Relaxed structures from a DFT study of interstitial Cl in Si (Fd-3m)

They can include metastable forms and reference structures, such as a clean host or a free molecule. Learned potentials proposed many of the starting structures, and made any amorphous part.

A periodic cell (ClSi256, charge +1), relaxed in HSE06:
257
Lattice="-10.8781 10.8781 10.8781 10.8781 -10.8781 10.8781 10.8781 10.8781 -10.8781" pbc="T T T"
Si 10.88 10.874 -10.872
Si 9.517 9.516 -9.515
Si 10.877 8.158 -8.158
Si 8.16 10.875 -8.154
Si 6.801 9.517 -6.794
Si 8.162 8.157 -5.436
Si 13.592 8.158 -5.445
Si 5.444 10.879 -5.436
Si 9.518 4.079 -4.08
Si 6.802 6.797 -4.08
Si 12.234 6.795 -4.09
Si 4.084 9.521 -4.078
Si 9.522 9.518 -4.075
Si 6.801 12.239 -4.076
Si 4.081 4.117 -4.044
Si 13.581 5.343 -2.82
Si 5.438 2.722 -2.717
Si 8.162 5.44 -2.718
Si 2.716 5.463 -2.697
Si 5.443 8.159 -2.72
Si 10.885 8.159 -2.713
Si 2.723 10.88 -2.721
Si 8.163 10.879 -2.715
Si 5.436 13.599 -2.722
Si 15.022 6.627 -1.536
Si 4.081 1.364 -1.355
Si 9.517 1.359 -1.361
Si 17.697 4.048 -1.373
Si 6.802 4.082 -1.359
Si 12.237 4.071 -1.367
Si 9.522 6.802 -1.357
Si 1.365 9.523 -1.358
Si 6.802 9.519 -1.36
Si 4.079 12.239 -1.361
Si 6.792 14.96 -1.365
Si 4.075 17.678 -1.36
Si 1.355 20.393 -1.355
Si 1.367 4.084 -1.349
Si 4.085 6.81 -1.349
Si 13.673 7.932 -0.216
Si 5.44 0.006 0.002
Si 10.878 0.001 -0.002
Si 16.304 0 0.014
Si 2.724 2.721 0.006
Si 8.164 2.725 -0.002
Si 13.592 2.714 -0.002
Si 19.046 2.703 0.005
Si 0.01 5.435 0.007
Si 5.443 5.441 0.002
Si 16.337 5.394 -0.022
Si 10.891 5.451 -0.001
Si 2.72 8.16 0.003
Si 8.162 8.162 0.002
Si 0.005 10.882 -0.004
Si 5.438 10.875 -0.003
Si 2.718 13.598 -0.004
Si 8.148 13.602 -0.004
Si 5.433 16.32 -0.001
Si 12.287 6.806 1.345
Si 9.517 -1.355 1.357
Si 14.953 -1.362 1.365
Si 4.066 -1.344 1.357
Si 1.363 1.358 1.36
Si 6.802 1.367 1.359
Si 12.234 1.359 1.362
Si 17.678 1.354 1.364
Si -1.338 4.056 1.357
Si 4.084 4.082 1.363
Si 9.527 4.087 1.357
Si 14.963 4.065 1.353
Si 1.366 6.797 1.364
Si 6.804 6.801 1.361
Si -1.346 9.513 1.354
Si 4.082 9.511 1.356
Si 9.513 9.533 1.365
Si 1.361 12.237 1.358
Si 6.793 12.239 1.354
Si 4.075 14.958 1.356
Si 1.356 17.677 1.359
Si 5.414 -2.694 2.72
Si 10.882 -2.713 2.712
Si 16.318 -2.718 2.723
Si 2.716 0.008 2.722
Si 8.159 0.005 2.716
Si 13.603 0.003 2.716
Si 0.011 2.709 2.726
Si 5.445 2.726 2.721
Si 10.875 2.721 2.718
Si 16.321 2.715 2.722
Si -2.684 5.401 2.722
Si 2.723 5.437 2.724
Si 8.171 5.449 2.718
Si 13.601 5.421 2.712
Si 0.005 8.154 2.721
Si 5.439 8.153 2.721
Si 10.909 8.196 2.706
Si -2.698 10.874 2.717
Si 2.717 10.862 2.706
Si 8.146 10.885 2.726
Si 0 13.597 2.715
Si 5.432 13.594 2.711
Si 2.715 16.317 2.715
Si 9.517 -4.067 4.066
Si 14.959 -4.074 4.083
Si 1.356 -1.356 4.078
Si 6.796 -1.352 4.073
Si 12.251 -1.359 4.067
Si -1.36 1.36 4.083
Si 4.081 1.365 4.079
Si 9.516 1.363 4.079
Si 14.96 1.358 4.081
Si -4.082 4.08 4.08
Si 1.362 4.077 4.083
Si 6.806 4.088 4.079
Si 12.237 4.075 4.079
Si -1.357 6.796 4.078
Si 4.081 6.793 4.085
Si 9.544 6.814 4.066
Si 14.933 6.791 4.08
Si -4.064 9.53 4.077
Si 1.362 9.513 4.081
Si 6.795 9.514 4.081
Si -1.351 12.238 4.082
Si 4.08 12.212 4.054
Si 9.464 12.262 4.108
Si -4.076 14.953 4.075
Si 1.358 14.954 4.073
Si 6.781 14.963 4.068
Si -1.362 17.676 4.076
Si 4.07 17.681 4.072
Si 12.11 9.549 4.238
Si 8.169 -2.711 5.419
Si 13.602 -2.713 5.44
Si -0.001 0 5.442
Si 5.441 0.005 5.435
Si 10.902 0.006 5.414
Si -2.72 2.721 5.443
Si 2.721 2.717 5.444
Si 8.156 2.725 5.44
Si 13.601 2.72 5.437
Si -5.444 5.444 5.442
Si 0 5.437 5.442
Si 5.438 5.431 5.447
Si 10.882 5.443 5.434
Si -2.718 8.156 5.442
Si 2.719 8.151 5.443
Si 8.16 8.155 5.434
Si 0.002 10.873 5.439
Si 5.433 10.87 5.437
Si -2.718 13.595 5.436
Si 2.713 13.557 5.398
Si -5.438 16.317 5.436
Si -0.005 16.314 5.432
Si 5.428 16.312 5.422
Si 10.865 -5.407 5.46
Si -5.441 10.867 5.454
Si 10.765 10.916 5.549
Si 8.119 13.615 5.462
Si 4.082 14.896 6.735
Si 9.516 -6.797 6.801
Si 6.822 -4.097 6.759
Si 12.243 -4.063 6.808
Si 4.085 -1.367 6.786
Si 9.558 -1.363 6.757
Si 1.361 1.356 6.803
Si 6.794 1.363 6.8
Si 12.242 1.361 6.796
Si -1.359 4.079 6.802
Si 4.078 4.069 6.811
Si 9.519 4.083 6.796
Si 14.954 4.081 6.798
Si -4.082 6.802 6.8
Si 1.358 6.793 6.804
Si 6.8 6.794 6.796
Si 12.233 6.803 6.799
Si -6.801 9.523 6.82
Si -1.36 9.519 6.798
Si 4.076 9.513 6.799
Si -4.077 12.24 6.8
Si 1.36 12.232 6.796
Si 6.778 12.23 6.809
Si 9.45 9.51 6.862
Si 5.468 -2.744 8.104
Si 8.221 0.008 8.091
Si 10.868 -8.144 8.18
Si 8.161 -5.441 8.156
Si 10.886 -2.709 8.159
Si 2.725 -0.014 8.153
Si 0.002 2.716 8.163
Si 5.425 2.704 8.184
Si 10.883 2.725 8.153
Si -2.721 5.439 8.158
Si 2.716 5.431 8.167
Si 8.156 5.435 8.159
Si 13.595 5.443 8.157
Si -5.436 8.158 8.167
Si -0.001 8.159 8.157
Si 5.439 8.156 8.156
Si 10.87 8.159 8.166
Si -8.165 10.884 8.172
Si -2.72 10.878 8.159
Si 2.717 10.873 8.157
Si 8.116 10.881 8.198
Si -0.004 13.592 8.155
Si 5.425 13.586 8.158
Si 6.908 -1.398 9.407
Si 9.54 -4.094 9.508
Si 1.392 -1.376 9.527
Si 4.065 1.323 9.549
Si -1.353 1.359 9.525
Si 9.525 1.36 9.51
Si 1.358 4.068 9.532
Si 6.794 4.075 9.522
Si 12.238 4.082 9.516
Si -1.364 6.805 9.514
Si 4.078 6.798 9.515
Si 9.513 6.794 9.523
Si -4.079 9.524 9.52
Si 1.358 9.518 9.518
Si 6.774 9.512 9.543
Si 4.071 12.231 9.522
Si 9.519 12.227 9.526
Si 5.597 -0.03 10.751
Si 8.191 -2.733 10.863
Si 0.009 0.016 10.911
Si 2.705 2.713 10.927
Si 8.159 2.716 10.873
Si -0.007 5.447 10.877
Si 5.439 5.444 10.877
Si 10.876 5.437 10.878
Si -8.161 8.159 10.88
Si -2.722 8.165 10.878
Si 2.721 8.16 10.875
Si 8.156 8.157 10.883
Si 4.55 -1.833 11.799
Si 6.859 -4.143 12.21
Si 6.814 1.338 12.238
Si 4.072 4.097 12.241
Si 9.517 4.075 12.236
Si -1.461 4.176 12.222
Si -4.12 6.84 12.231
Si 1.358 6.805 12.232
Si 6.797 6.799 12.241
Si 1.144 1.586 12.313
Cl 2.831 -0.683 12.353
Si 5.535 -2.823 13.639
Si 5.44 2.728 13.573
Si 8.158 5.438 13.594
Si -2.783 5.501 13.601
Si 2.713 5.453 13.604
Si -0.176 2.891 13.662
Si 2.281 0.474 14.069
Si 1.338 4.124 14.977
Si 4.121 1.463 15.053
Si 2.719 -2.697 16.332
Si 2.691 2.783 16.377
Si 1.344 1.374 17.71

A periodic cell (ClSi256, net moment 1 μB), relaxed in r2SCAN:
257
Lattice="-10.8885 10.8885 10.8885 10.8885 -10.8885 10.8885 10.8885 10.8885 -10.8885" pbc="T T T"
Si 9.534 9.583 -9.533
Si 10.903 8.214 -8.172
Si 8.172 10.908 -8.157
Si 9.544 6.833 -6.807
Si 14.95 6.801 -6.793
Si 6.811 9.542 -6.795
Si 9.532 12.151 -6.682
Si 12.139 9.44 -6.579
Si 10.887 5.453 -5.44
Si 13.625 8.124 -5.365
Si 8.166 8.17 -5.43
Si 5.446 10.895 -5.436
Si 10.795 10.804 -5.234
Si 9.522 4.086 -4.083
Si 6.802 6.801 -4.084
Si 4.082 9.532 -4.084
Si 6.808 12.242 -4.063
Si 12.243 6.773 -4.033
Si 9.456 9.456 -3.932
Si 5.407 2.72 -2.715
Si 10.884 2.722 -2.723
Si 8.157 5.437 -2.715
Si 13.615 5.421 -2.696
Si 10.886 8.119 -2.652
Si 5.444 8.169 -2.722
Si 8.126 10.885 -2.653
Si 5.444 13.61 -2.716
Si 6.785 4.072 -1.364
Si 17.635 4.102 -1.43
Si 4.079 6.802 -1.379
Si 4.077 12.25 -1.358
Si 4.084 17.653 -1.434
Si 3.999 1.399 -1.338
Si 12.247 4.067 -1.347
Si 9.514 6.769 -1.319
Si 14.973 6.8 -1.345
Si 6.773 9.519 -1.322
Si 12.249 9.515 -1.328
Si 9.521 12.246 -1.33
Si 18.981 2.717 -0.138
Si 2.699 18.993 -0.109
Si 10.884 0.008 -0.004
Si 8.146 2.709 -0.005
Si 13.617 2.717 0.004
Si 2.577 2.851 -0.046
Si 5.418 5.425 -0.003
Si 10.885 5.418 0.024
Si 2.717 8.153 -0.009
Si 8.15 8.15 0.018
Si 13.617 8.155 0.018
Si 0.005 10.882 0.004
Si 5.42 10.886 0.02
Si 10.886 10.88 0.02
Si 2.713 13.615 -0.004
Si 8.159 13.613 0.013
Si 5.431 16.343 -0.007
Si 0.013 16.352 -0.005
Si 0.523 2.199 0.996
Si 17.712 1.377 1.338
Si 1.345 6.787 1.338
Si 9.522 -1.355 1.352
Si 14.984 -1.344 1.364
Si 6.78 1.349 1.363
Si 12.248 1.367 1.359
Si 4.028 4.077 1.355
Si 9.512 4.06 1.365
Si 14.98 4.077 1.363
Si 6.781 6.784 1.365
Si 12.251 6.791 1.37
Si -1.356 9.518 1.363
Si 4.066 9.515 1.364
Si 9.52 9.515 1.37
Si 6.794 12.248 1.365
Si 1.355 12.251 1.359
Si -1.338 14.986 1.365
Si 4.076 14.976 1.352
Si 1.373 17.719 1.362
Cl 2.705 0.017 1.493
Si -2.554 5.276 2.646
Si 10.884 -2.709 2.715
Si 16.346 -2.707 2.724
Si 8.163 0.006 2.717
Si 13.617 0.014 2.71
Si 5.396 2.707 2.717
Si 10.885 2.724 2.726
Si 16.35 2.715 2.713
Si 2.702 5.438 2.731
Si 8.147 5.422 2.72
Si 13.619 5.436 2.727
Si 0.007 8.148 2.713
Si 5.429 8.153 2.724
Si 10.886 8.154 2.723
Si -2.715 10.879 2.727
Si 2.708 10.882 2.71
Si 8.157 10.883 2.72
Si -0.002 13.613 2.726
Si 5.431 13.614 2.715
Si 2.715 16.336 2.717
Si -2.701 16.352 2.72
Si 5.461 -2.739 2.77
Si 0.598 2.124 3.267
Si 2.247 0.474 3.527
Si -4.018 4.049 4.05
Si -1.328 6.74 4.05
Si 14.981 -4.071 4.073
Si 6.81 -1.34 4.095
Si 12.249 -1.337 4.061
Si 9.52 1.371 4.08
Si 14.982 1.359 4.074
Si 6.777 4.066 4.081
Si 12.249 4.086 4.088
Si 4.068 6.799 4.093
Si 9.517 6.785 4.07
Si -4.068 9.503 4.08
Si 1.363 9.517 4.074
Si 6.793 9.518 4.073
Si 12.258 9.515 4.075
Si -1.364 12.249 4.088
Si 4.059 12.25 4.061
Si 9.525 12.246 4.071
Si -4.064 14.982 4.07
Si 1.351 14.979 4.08
Si 6.796 14.978 4.065
Si 1.459 4.078 4.206
Si 4.17 1.471 4.309
Si 8.167 -2.716 5.437
Si 13.617 -2.689 5.409
Si 10.889 0.018 5.43
Si 8.157 2.723 5.448
Si 13.616 2.711 5.428
Si -5.399 5.419 5.409
Si 10.885 5.452 5.449
Si -2.697 8.121 5.409
Si 8.162 8.152 5.423
Si -5.438 10.875 5.436
Si 0.011 10.883 5.428
Si 5.411 10.882 5.409
Si -2.73 13.613 5.449
Si 2.704 13.61 5.43
Si 8.154 13.614 5.415
Si 5.438 16.331 5.437
Si 5.486 -0.015 5.524
Si -2.703 2.709 5.474
Si 0.012 5.425 5.474
Si 5.44 5.444 5.459
Si 2.715 8.164 5.453
Si 2.806 2.816 5.654
Si 12.247 -4.04 6.743
Si 6.762 12.252 6.743
Si 6.795 -4.073 6.789
Si 9.529 -1.338 6.783
Si 12.252 1.366 6.802
Si -1.355 4.077 6.835
Si 9.524 4.088 6.806
Si 14.997 4.059 6.764
Si -4.07 6.792 6.786
Si 1.368 6.802 6.826
Si 6.81 6.809 6.804
Si 12.25 6.821 6.805
Si -1.337 9.502 6.764
Si 4.078 9.528 6.804
Si 9.526 9.513 6.764
Si -4.099 12.249 6.805
Si 1.356 12.247 6.802
Si 4.059 14.97 6.784
Si 4.088 -1.366 6.852
Si 1.363 1.358 6.87
Si 6.838 1.367 6.855
Si 4.155 4.155 6.956
Si 8.155 -5.433 8.135
Si 13.639 -5.383 8.058
Si 10.894 -2.69 8.121
Si 13.618 5.41 8.107
Si -5.437 8.159 8.136
Si -2.689 10.881 8.107
Si 8.104 10.86 8.058
Si 5.412 13.605 8.121
Si 5.453 -2.731 8.188
Si 2.727 -0.006 8.212
Si 8.19 -0.005 8.193
Si 13.609 0.002 8.166
Si -0.003 2.724 8.209
Si 5.491 2.724 8.236
Si 10.888 2.726 8.166
Si -2.724 5.446 8.177
Si 2.725 5.485 8.235
Si 8.173 5.453 8.173
Si 0.001 8.166 8.172
Si 5.441 8.166 8.167
Si 10.89 8.204 8.174
Si 2.719 10.89 8.166
Si 12.255 -6.694 9.376
Si 9.416 12.244 9.376
Si 9.508 -4.024 9.459
Si 6.811 -1.363 9.543
Si 12.249 -1.363 9.521
Si 9.543 1.363 9.541
Si -4.087 4.085 9.537
Si 12.256 4.092 9.514
Si -1.364 6.809 9.537
Si 9.538 6.825 9.525
Si -4.042 9.526 9.455
Si 1.36 9.533 9.53
Si 6.809 9.532 9.51
Si -1.37 12.242 9.514
Si 4.085 12.25 9.521
Si 4.095 1.361 9.561
Si 1.365 4.089 9.559
Si 6.842 4.096 9.569
Si 4.091 6.837 9.567
Si 10.759 -10.743 10.843
Si 10.893 -5.37 10.75
Si -5.383 10.911 10.779
Si 5.45 -5.45 10.889
Si 8.172 -2.729 10.889
Si 5.456 -0.007 10.906
Si 2.73 2.724 10.909
Si 8.193 2.725 10.912
Si -0.003 5.451 10.902
Si 5.46 5.46 10.907
Si -2.733 8.179 10.881
Si 2.724 8.191 10.908
Si 8.185 8.192 10.885
Si 5.457 10.893 10.879
Si -6.48 9.202 11.897
Si 9.663 -6.941 11.954
Si -4.088 6.81 12.245
Si 6.897 -4.175 12.251
Si 4.123 -1.402 12.26
Si 1.379 1.343 12.26
Si 6.819 1.359 12.258
Si -1.352 4.074 12.255
Si 4.095 4.091 12.258
Si 1.362 6.816 12.254
Si 6.826 6.829 12.253
Si 5.505 -2.783 13.601
Si 2.75 -0.028 13.607
Si 0.011 2.711 13.606
Si 5.457 2.724 13.612
Si -2.717 5.439 13.597
Si 2.727 5.453 13.608
Si 4.107 -4.099 14.969
Si 4.095 1.352 14.964
Si 1.364 4.085 14.959
Si -1.368 6.814 14.953
Si 2.735 -2.729 16.325
Si 0.003 -0.004 16.312
Si 2.726 2.719 16.312
Si 5.458 5.448 16.311
Si -0.004 5.456 16.304
Si 4.08 -1.358 17.69
Si 1.352 1.37 17.67
Si -1.376 4.098 17.654
Si 4.098 4.085 17.653
Si 2.707 0.015 19.042
Si -0.02 2.742 19.006
Si 1.323 -1.278 20.439

A periodic cell (ClSi256, charge +1), relaxed in DD-r2SCAN (8.5% exact exchange):
257
Lattice="-10.8755 10.8755 10.8755 10.8755 -10.8755 10.8755 10.8755 10.8755 -10.8755" pbc="T T T"
Si 10.878 10.87 -10.87
Si 9.516 9.513 -9.513
Si 10.876 8.155 -8.156
Si 8.16 10.871 -8.152
Si 6.801 9.514 -6.793
Si 8.161 8.154 -5.435
Si 13.59 8.155 -5.444
Si 5.443 10.875 -5.435
Si 6.802 6.795 -4.079
Si 12.232 6.792 -4.089
Si 4.084 9.518 -4.077
Si 9.521 9.515 -4.075
Si 6.801 12.235 -4.075
Si 4.082 4.116 -4.043
Si 13.58 5.341 -2.819
Si 5.438 2.72 -2.716
Si 8.161 5.437 -2.718
Si 2.717 5.46 -2.697
Si 5.443 8.156 -2.719
Si 10.883 8.156 -2.713
Si 2.723 10.877 -2.72
Si 8.162 10.875 -2.715
Si 5.436 13.595 -2.721
Si 15.021 6.625 -1.535
Si 4.082 1.363 -1.354
Si 17.695 4.045 -1.373
Si 6.801 4.08 -1.359
Si 12.235 4.069 -1.367
Si 9.521 6.8 -1.357
Si 1.367 9.52 -1.358
Si 6.802 9.515 -1.36
Si 4.08 12.235 -1.36
Si 1.36 14.955 -1.362
Si 6.791 14.956 -1.365
Si 4.075 17.673 -1.359
Si 1.356 20.387 -1.355
Si 1.368 4.082 -1.348
Si 4.086 6.807 -1.348
Si 13.672 7.929 -0.217
Si 5.44 0.005 0.002
Si 16.302 -0.002 0.014
Si 2.725 2.719 0.006
Si 8.163 2.723 -0.002
Si 13.59 2.712 -0.002
Si 19.043 2.701 0.006
Si 0.012 5.432 0.007
Si 5.443 5.439 0.003
Si 10.89 5.448 -0.001
Si 16.336 5.39 -0.023
Si 2.721 8.157 0.003
Si 8.162 8.159 0.002
Si 0.006 10.878 -0.004
Si 5.438 10.871 -0.003
Si 2.719 13.594 -0.004
Si 8.147 13.598 -0.004
Si -0.001 16.31 0
Si 5.433 16.316 -0.001
Si 12.286 6.803 1.344
Si 9.516 -1.356 1.357
Si 14.951 -1.363 1.364
Si 4.066 -1.345 1.357
Si 1.364 1.357 1.36
Si 6.802 1.366 1.359
Si 12.233 1.357 1.361
Si 17.675 1.352 1.364
Si -1.336 4.054 1.357
Si 4.084 4.08 1.363
Si 9.526 4.085 1.356
Si 14.961 4.063 1.352
Si 1.367 6.795 1.364
Si 6.803 6.799 1.361
Si -1.345 9.509 1.353
Si 4.082 9.508 1.356
Si 9.512 9.53 1.365
Si 1.362 12.233 1.357
Si 6.793 12.235 1.354
Si 4.075 14.954 1.355
Si 1.357 17.671 1.358
Si 5.414 -2.694 2.719
Si 16.316 -2.719 2.722
Si 2.717 0.006 2.722
Si 8.158 0.004 2.716
Si 13.601 0.001 2.715
Si 0.012 2.707 2.725
Si 5.445 2.724 2.72
Si 10.874 2.719 2.717
Si 16.318 2.713 2.721
Si -2.682 5.399 2.721
Si 2.723 5.434 2.724
Si 8.17 5.447 2.717
Si 13.599 5.419 2.711
Si 5.439 8.15 2.721
Si 0.006 8.151 2.721
Si 10.908 8.194 2.706
Si -2.696 10.87 2.717
Si 2.718 10.859 2.705
Si 8.146 10.881 2.725
Si 0.001 13.592 2.714
Si 5.432 13.589 2.71
Si 2.716 16.311 2.714
Si 9.516 -4.067 4.065
Si 14.957 -4.075 4.082
Si 1.357 -1.357 4.077
Si 6.796 -1.352 4.072
Si 12.25 -1.36 4.066
Si -1.359 1.358 4.082
Si 4.081 1.364 4.078
Si 9.515 1.361 4.078
Si 14.958 1.357 4.08
Si -4.08 4.078 4.079
Si 1.363 4.075 4.082
Si 6.806 4.086 4.078
Si 12.235 4.073 4.078
Si -1.356 6.794 4.077
Si 4.081 6.79 4.085
Si 9.543 6.812 4.065
Si 14.931 6.789 4.078
Si -4.063 9.526 4.075
Si 1.363 9.509 4.08
Si 6.795 9.51 4.08
Si -1.35 12.234 4.081
Si 4.08 12.208 4.053
Si 9.461 12.259 4.108
Si -4.074 14.947 4.073
Si 1.359 14.949 4.072
Si 6.78 14.958 4.067
Si -1.361 17.67 4.075
Si 4.07 17.676 4.071
Si 12.109 9.547 4.238
Si 8.168 -2.711 5.417
Si 13.601 -2.714 5.439
Si 0.001 -0.001 5.441
Si 5.441 0.004 5.434
Si 10.901 0.005 5.413
Si -2.718 2.719 5.441
Si 2.721 2.715 5.443
Si 8.155 2.723 5.439
Si 13.599 2.718 5.436
Si -5.442 5.442 5.441
Si 0.002 5.434 5.441
Si 5.438 5.428 5.445
Si 10.88 5.441 5.432
Si 2.719 8.148 5.441
Si -2.717 8.153 5.44
Si 8.159 8.152 5.433
Si 0.003 10.869 5.438
Si 5.433 10.866 5.435
Si -2.717 13.59 5.435
Si 2.714 13.553 5.397
Si -5.435 16.312 5.435
Si -0.004 16.309 5.43
Si 5.428 16.307 5.42
Si 10.863 -5.406 5.459
Si -5.439 10.863 5.452
Si 10.764 10.914 5.549
Si 8.117 13.611 5.461
Si 4.083 14.892 6.734
Si 9.514 -6.796 6.8
Si 6.822 -4.097 6.756
Si 12.242 -4.062 6.807
Si 4.086 -1.368 6.785
Si 9.557 -1.363 6.755
Si 1.363 1.355 6.801
Si 6.794 1.362 6.798
Si 12.241 1.36 6.794
Si -1.357 4.077 6.8
Si 4.078 4.067 6.809
Si 9.518 4.081 6.795
Si 14.951 4.079 6.796
Si -4.08 6.799 6.798
Si 1.359 6.79 6.803
Si 6.799 6.791 6.795
Si 12.232 6.8 6.797
Si -6.798 9.52 6.818
Si -1.358 9.516 6.797
Si 4.076 9.51 6.798
Si -4.075 12.236 6.798
Si 1.361 12.228 6.794
Si 6.778 12.225 6.807
Si -1.359 14.952 6.796
Si 9.449 9.507 6.86
Si 5.469 -2.745 8.1
Si 8.22 0.007 8.088
Si 10.866 -8.143 8.18
Si 8.16 -5.441 8.154
Si 10.885 -2.709 8.157
Si 2.725 -0.016 8.152
Si 0.004 2.714 8.16
Si 5.426 2.702 8.182
Si 10.881 2.723 8.151
Si -2.719 5.437 8.156
Si 2.717 5.429 8.165
Si 8.155 5.433 8.157
Si 13.593 5.441 8.155
Si -5.434 8.155 8.165
Si 0 8.156 8.155
Si 5.439 8.153 8.155
Si 10.868 8.155 8.164
Si -8.161 10.88 8.17
Si -2.718 10.874 8.157
Si 2.718 10.87 8.156
Si 8.116 10.877 8.196
Si -0.003 13.587 8.153
Si 5.425 13.581 8.155
Si 6.91 -1.4 9.403
Si 9.54 -4.094 9.506
Si 1.392 -1.378 9.524
Si 4.067 1.32 9.547
Si -1.352 1.358 9.522
Si 9.524 1.358 9.508
Si 1.359 4.066 9.529
Si 6.793 4.073 9.52
Si -1.362 6.802 9.512
Si 4.078 6.795 9.513
Si 9.512 6.791 9.521
Si -4.077 9.521 9.518
Si 1.359 9.514 9.516
Si 6.774 9.509 9.54
Si -1.359 12.233 9.515
Si 4.071 12.227 9.52
Si 9.517 12.223 9.524
Si 5.598 -0.034 10.748
Si 8.192 -2.735 10.859
Si 0.009 0.016 10.907
Si 2.705 2.711 10.925
Si 8.158 2.714 10.871
Si -0.006 5.445 10.875
Si 5.439 5.441 10.875
Si -8.158 8.156 10.877
Si -2.721 8.162 10.876
Si 2.722 8.156 10.872
Si 8.155 8.154 10.88
Si 0.001 10.875 10.873
Si 4.551 -1.833 11.798
Si 6.859 -4.144 12.206
Si 6.813 1.335 12.235
Si 4.072 4.094 12.239
Si 9.516 4.073 12.233
Si -1.458 4.173 12.219
Si -4.118 6.836 12.229
Si 1.359 6.802 12.229
Si 6.796 6.795 12.238
Si 1.144 1.585 12.312
Cl 2.841 -0.68 12.355
Si 5.535 -2.822 13.634
Si 5.439 2.725 13.57
Si 8.157 5.435 13.591
Si -2.78 5.498 13.597
Si 2.713 5.451 13.601
Si 0.005 8.163 13.586
Si -0.175 2.889 13.66
Si 2.284 0.471 14.066
Si 1.338 4.124 14.975
Si 4.119 1.461 15.05
Si 2.72 -2.697 16.328
Si 2.691 2.782 16.374
Si 1.344 1.373 17.707
